Relaxed surfaces of Tl2Ca2O5 (Cmc21)

Miller indices refer to the conventional cell with roughly a = 3.4 Å, b = 11.2 Å, c = 13.5 Å. A slab's termination, or an adsorbate's site, needn't be the most stable one. Unless it was free, the lattice is the bulk crystal's, which may come from another functional.

A (130) slab (20 Ca, 50 O and 20 Tl atoms), relaxed in r2SCAN with the first 32 atoms held:
90
Lattice="7.5557 0 0 0 13.4347 0 0 0 27.4746" pbc="T T F"
O 0.892 12.714 11.549
Ca 5.992 8.241 11.604
O 3.653 8.687 11.766
Tl 6.181 11.925 11.775
O 3.817 11.537 11.913
Ca 1.685 10.236 12.261
O 4.491 3.379 12.518
O 6.936 10.096 12.453
Ca 2.186 3.519 12.71
O 0.055 4.82 13.058
O 0.218 1.97 13.204
Tl 5.246 5.208 13.196
Ca 5.436 1.524 13.366
O 2.979 5.997 13.422
Tl 0.714 6.782 13.65
O 3.291 0.523 13.702
Tl 0.909 0.065 13.825
O 5.888 7.241 13.772
Ca 3.744 8.241 14.108
O 6.2 12.714 14.053
O 1.405 8.687 14.27
Tl 3.933 11.925 14.279
O 1.569 11.537 14.417
Ca 6.993 10.236 14.765
O 2.243 3.379 15.022
O 4.688 10.096 14.957
Ca 7.494 3.519 15.214
O 5.363 4.82 15.562
O 5.526 1.97 15.708
Tl 2.998 5.208 15.7
Ca 3.188 1.524 15.87
O 0.731 5.997 15.926
O 1.363 3.367 7.579
Ca 6.603 3.624 7.902
O 4.541 4.808 8.136
Tl 2.157 5.152 8.197
Ca 2.431 1.495 8.328
O 4.779 1.945 8.251
O 7.414 5.949 8.486
O 0.326 0.463 8.692
Tl 5.15 6.709 8.682
O 2.71 7.133 8.718
Tl 5.466 0.102 8.85
Ca 0.612 8.156 9.073
O 3.206 12.703 9.078
O 5.778 8.597 9.266
Tl 0.944 11.983 9.284
O 6.058 11.604 9.43
O 1.665 10.096 9.749
Ca 4.017 10.336 9.771
O 6.702 3.356 10.097
Ca 4.396 3.511 10.253
O 2.271 4.818 10.603
O 2.471 1.985 10.652
Tl 7.492 5.226 10.702
Ca 0.154 1.52 10.863
O 5.227 5.999 10.968
Tl 2.943 6.79 11.139
O 5.55 0.536 11.215
Tl 3.183 0.081 11.294
O 0.588 7.323 11.257
O 1.035 0.605 16.217
Tl 5.996 6.798 16.181
Tl 6.236 0.073 16.336
O 3.629 7.253 16.26
O 3.953 12.717 16.507
Ca 1.469 8.237 16.611
O 6.708 8.702 16.822
Tl 1.687 11.944 16.773
O 6.908 11.535 16.872
Ca 4.783 10.228 17.222
O 2.477 10.074 17.378
O 7.514 3.379 17.726
Ca 5.163 3.618 17.703
O 3.121 4.887 18.045
O 3.401 1.88 18.208
Tl 0.679 5.265 18.19
Ca 1.012 1.439 18.402
O 5.973 5.986 18.397
Tl 3.713 6.819 18.625
O 6.47 0.415 18.757
O 1.297 7.181 18.783
Tl 4.029 13.427 18.793
O 1.765 12.666 18.989
Ca 6.748 8.212 19.146
O 4.4 8.663 19.224
O 4.638 11.526 19.339
Tl 7.022 11.869 19.278
Ca 2.576 10.342 19.573
O 0.26 10.084 19.896

A (130) slab (20 Ca, 50 O and 20 Tl atoms), relaxed in r2SCAN with the first 30 atoms held:
90
Lattice="7.5557 0 0 0 13.4347 0 0 0 27.348" pbc="T T F"
O 3.952 12.714 11.614
Ca 1.496 8.241 11.67
O 6.713 8.687 11.832
Tl 1.685 11.925 11.84
O 6.876 11.537 11.978
Ca 4.745 10.236 12.326
O 2.44 10.096 12.518
O 7.55 3.379 12.583
Ca 5.246 3.519 12.775
O 3.115 4.82 13.123
O 3.278 1.97 13.27
Tl 0.75 5.208 13.261
Ca 0.94 1.524 13.432
O 6.039 5.997 13.487
Tl 3.774 6.782 13.715
O 6.351 0.523 13.768
O 1.392 7.241 13.838
Tl 3.969 0.065 13.89
O 1.704 12.714 14.118
Ca 6.803 8.241 14.174
O 4.465 8.687 14.336
Tl 6.993 11.925 14.344
O 4.628 11.537 14.482
Ca 2.497 10.236 14.83
O 0.192 10.096 15.022
O 5.302 3.379 15.087
Ca 2.998 3.519 15.279
O 0.867 4.82 15.627
O 1.03 1.97 15.774
Tl 6.057 5.208 15.765
O 4.409 3.417 7.588
Ca 2.104 3.617 7.965
O 0.047 4.809 8.191
Tl 5.22 5.173 8.215
O 0.212 1.997 8.33
Ca 5.45 1.599 8.409
O 2.892 5.95 8.529
O 3.28 0.725 8.734
Tl 0.645 6.715 8.741
O 5.774 7.119 8.748
O 4.623 10.228 8.679
Tl 0.936 0.185 8.928
Ca 3.641 8.126 9.052
Tl 3.94 12.2 9.244
O 6.166 12.741 9.178
O 1.257 8.615 9.334
O 1.607 11.694 9.445
Ca 7.096 10.318 9.755
O 4.909 9.745 10.052
O 2.186 3.384 10.168
Ca 7.442 3.571 10.323
O 5.514 2.004 10.746
O 5.328 4.835 10.654
Tl 2.995 5.24 10.755
Ca 3.195 1.573 10.954
O 0.712 6.004 11.032
Tl 5.983 6.819 11.175
O 1.051 0.535 11.28
O 3.625 7.297 11.326
Tl 6.232 0.094 11.384
Ca 6.27 1.504 15.917
O 3.75 5.97 16.01
Tl 1.488 6.786 16.216
O 4.109 0.606 16.265
O 6.668 7.253 16.341
Tl 1.775 0.072 16.441
O 7.02 12.684 16.558
Ca 4.524 8.247 16.677
O 2.19 8.677 16.919
O 2.457 11.496 16.911
Tl 4.742 11.948 16.881
Ca 0.316 10.307 17.262
O 5.52 10.055 17.529
O 3.01 3.372 17.801
Ca 0.655 3.572 17.761
O 6.131 4.915 18.128
O 6.481 1.946 18.223
Tl 3.739 5.248 18.254
Ca 4.064 1.4 18.471
O 1.431 5.978 18.474
Tl 6.713 6.84 18.701
Tl 7.179 0.062 18.828
O 1.975 0.405 18.752
O 4.293 7.207 18.878
Ca 2.127 8.029 19.117
O 4.984 12.709 19.058
O 7.458 8.65 19.36
O 0.173 11.535 19.36
Tl 2.564 11.696 19.513
Ca 5.849 10.482 19.648

A (131) slab (20 Ca, 50 O and 20 Tl atoms), relaxed in r2SCAN with the first 35 atoms held:
90
Lattice="7.5557 0 0 2.248 13.6661 0 0 0 27.5616" pbc="T T F"
Tl 2.962 5.766 11.708
O 8.136 6.194 11.912
O 4.491 2.169 12.433
Ca 5.992 7.116 12.426
Ca 2.186 2.271 12.648
O 3.653 7.525 12.667
O 0.218 0.658 12.85
Ca 5.436 0.189 12.927
Tl 3.157 12.338 13.111
O 5.539 12.811 13.074
O 7.611 3.486 13.228
O 8.448 11.523 13.191
O 3.817 10.3 13.333
Tl 6.181 10.707 13.269
Tl 5.246 3.843 13.435
Ca 1.685 8.957 13.437
O 6.936 8.784 13.6
O 2.979 4.576 13.802
Tl 8.27 5.307 14.169
O 5.888 5.735 14.374
O 2.243 1.71 14.895
Ca 3.744 6.657 14.887
Ca 7.494 1.812 15.109
O 1.405 7.066 15.128
O 5.526 0.199 15.311
Ca 5.436 13.397 15.389
O 3.291 12.352 15.536
Tl 8.465 11.879 15.573
O 5.363 3.027 15.689
Tl 3.933 10.248 15.73
O 6.2 11.065 15.652
O 9.124 9.841 15.795
Tl 2.998 3.384 15.896
Ca 6.993 8.498 15.898
O 4.688 8.326 16.061
O 1.378 3.03 7.577
Ca 6.621 3.232 7.935
Ca 2.42 1.055 7.979
O 4.768 1.537 7.994
O 2.525 13.624 8.138
Tl 7.68 13.262 8.239
Tl 3.097 11.641 8.349
O 5.447 12.464 8.332
O 4.58 4.368 8.369
O 8.227 11.208 8.444
Tl 2.209 4.655 8.521
O 3.897 9.81 8.601
Ca 6.082 10.194 8.677
O 7.469 5.393 8.923
Tl 5.214 6.162 9.214
O 2.808 6.501 9.421
Ca 8.299 7.419 9.926
O 5.955 7.982 9.967
O 6.7 2.564 10.051
Ca 4.398 2.707 10.222
O 2.449 1.134 10.355
Ca 0.143 0.618 10.474
O 7.785 13.247 10.634
Tl 5.402 12.816 10.664
O 2.296 3.911 10.814
Tl 8.433 11.147 10.842
O 3.136 11.944 10.753
Ca 3.869 9.419 10.93
O 6.026 10.73 10.905
Tl 7.502 4.278 10.982
O 1.586 9.184 11.08
O 5.241 5.081 11.353
O 0.721 4.069 16.23
Tl 6.011 4.86 16.63
O 3.638 5.307 16.801
Ca 1.528 6.256 17.35
O 7.53 1.203 17.509
Ca 5.175 1.442 17.583
O 6.785 6.604 17.579
O 5.618 13.346 17.739
Ca 3.24 12.844 17.851
Tl 6.204 11.365 18.021
O 8.656 11.861 18.007
O 3.954 10.618 18.063
O 3.165 2.687 18.157
Tl 1.642 9.829 18.209
Tl 0.752 2.948 18.309
O 6.819 9.407 18.257
Ca 4.687 8.126 18.35
O 2.377 7.966 18.503
O 6.043 3.62 18.655
Tl 3.727 4.517 19.063
O 1.357 4.744 19.241
Ca 6.782 5.55 19.625
O 4.671 6.165 19.82

A (132) slab (20 Ca, 50 O and 20 Tl atoms), relaxed in r2SCAN with the first 28 atoms held:
90
Lattice="7.5557 0 0 -3.0597 14.3378 0 0 0 26.8921" pbc="T T F"
O 3.291 10.467 11.306
Ca -2.12 11.522 11.34
O 0.218 11.997 11.345
O 3.64 3.274 11.372
Ca 2.186 13.621 11.422
Ca 1.496 4.094 12.036
O 3.115 0.38 12.203
O -0.843 4.456 12.343
Tl 0.75 0.696 12.467
O 6.039 1.356 12.955
Ca 4.745 5.734 13.348
Tl 3.774 2.013 13.443
O 2.44 5.536 13.479
O -0.679 7.075 13.476
Tl 1.685 7.487 13.482
O 3.952 8.305 13.546
O 2.243 12.682 13.54
Tl -1.339 9.12 13.607
O 1.392 2.399 13.718
O 1.043 9.593 13.652
Ca 3.188 10.647 13.687
O -2.03 11.122 13.691
Ca -0.062 12.746 13.769
Ca 6.803 3.219 14.382
O -2.193 13.844 14.549
O 4.465 3.581 14.69
Tl 2.998 14.159 14.814
O 3.791 0.481 15.301
O -0.289 2.16 7.545
Tl 5.273 2.568 7.917
O 3.336 3.083 8.244
Tl 0.626 3.725 8.716
O -0.593 7.394 8.707
Ca 1.595 7.774 8.847
O 3.737 8.796 8.812
Tl -1.399 9.24 8.793
O 0.96 10.051 8.919
Tl 3.188 10.856 8.944
O -1.973 11.231 8.927
Ca 0.18 12.323 8.976
O 2.541 12.818 9.029
O -0.876 14.276 8.962
Ca 7.472 0.141 9.11
O 6.04 4.252 9.276
O 1.57 5.334 9.644
Ca 3.874 4.907 9.703
O 5.355 1.216 9.863
Tl 2.986 1.504 10.069
O 0.763 2.289 10.528
Ca -0.664 6.565 10.909
Tl 6.004 2.854 11.15
O 4.639 6.416 11.122
O 1.528 7.886 11.141
Tl 3.934 8.38 11.183
O -1.365 9.153 11.195
O 4.476 13.571 11.204
Tl 0.889 9.983 11.278
Ca 2.475 4.878 15.719
Tl 1.509 1.152 15.801
O 0.174 4.621 15.824
O 4.606 6.203 15.789
Tl -0.607 6.591 15.854
O 1.679 7.419 15.855
Tl 3.976 8.249 15.953
O -1.234 8.739 15.996
Ca 0.896 9.737 16.001
O 3.21 10.236 15.997
O 0.067 11.841 15.973
O 6.667 1.468 16.066
Ca -2.223 11.947 16.438
Ca 4.576 2.412 16.748
O 2.275 2.74 17.013
Tl 0.734 13.383 17.168
O 3.103 12.903 17.312
O -1.512 14.028 17.587
Ca 0.151 4.081 18.056
Tl 6.773 0.353 18.247
O 5.396 3.922 18.176
O 2.283 5.347 18.184
Tl 4.659 5.807 18.204
O -0.588 6.57 18.184
Tl 1.64 7.305 18.262
O 4.084 7.843 18.335
O 1.11 9.321 18.333
Ca 3.126 10.641 18.256
O 5.222 10.758 18.288
O 4.397 0.663 18.383
Ca -1.292 8.903 18.399
Ca 2.277 1.408 18.88
O 0.142 1.926 19.162
